Relaxed crystal structures

CsNb2O6 (Fd-3m), relaxed in r2SCAN:
{"group": "Fd-3m", "origin": 2, "cell": {"a": 10.541}, "sites": [["Cs", "8b", 0.375, 0.375, 0.375], ["Nb", "16c", 0, 0, 0], ["O", "48f", 0.312, 0.125, 0.125]]}

Nb2OF4 (Im-3m), relaxed in r2SCAN:
{"group": "Im-3m", "cell": {"a": 8.081}, "sites": [["Nb", "12e", 0.2585, 0, 0], ["F", "24h", 0, 0.2551, 0.2551], ["O", "6b", 0, 0.5, 0.5]]}

Ca2TiNbO6 (P21/c), relaxed in r2SCAN:
{"group": "P2_1/n", "cell": {"a": 5.433, "b": 5.549, "c": 7.758, "beta": 89.9}, "sites": [["Ca", "4e", 0.9912, 0.0463, 0.2494], ["Ti", "2c", 0, 0.5, 0], ["Nb", "2b", 0.5, 0, 0], ["O", "4e", 0.0807, 0.4777, 0.2483], ["O", "4e", 0.7057, 0.2947, 0.0426], ["O", "4e", 0.7028, 0.2925, 0.4581]]}

Ca4ZrTiNb2O12 (P-1), relaxed in r2SCAN:
{"group": "P-1", "cell": {"a": 5.485, "b": 5.633, "c": 7.884, "alpha": 89.68, "beta": 90.01, "gamma": 89.83}, "sites": [["Ca", "2i", 0.9885, 0.0545, 0.237], ["Ca", "2i", 0.5084, 0.5461, 0.2378], ["Ti", "1c", 0, 0.5, 0], ["Zr", "1f", 0.5, 0, 0.5], ["Nb", "1d", 0.5, 0, 0], ["Nb", "1g", 0, 0.5, 0.5], ["O", "2i", 0.0884, 0.4708, 0.2539], ["O", "2i", 0.4039, 0.9676, 0.2475], ["O", "2i", 0.7046, 0.2901, 0.0447], ["O", "2i", 0.7947, 0.7902, 0.0425], ["O", "2i", 0.6985, 0.3079, 0.448], ["O", "2i", 0.8119, 0.7983, 0.4473]]}

Ca2TiNbO6 (R3), relaxed in r2SCAN:
{"group": "R3", "cell": {"a": 5.412, "c": 15.036}, "sites": [["Ca", "3a", 0, 0, 0.36], ["Ca", "3a", 0, 0, 0.6366], ["Ti", "3a", 0, 0, 0.1502], ["Nb", "3a", 0, 0, 0.8465], ["O", "9b", 0.3255, 0.0452, 0.2396], ["O", "9b", 0.6891, 0.961, 0.7565]]}
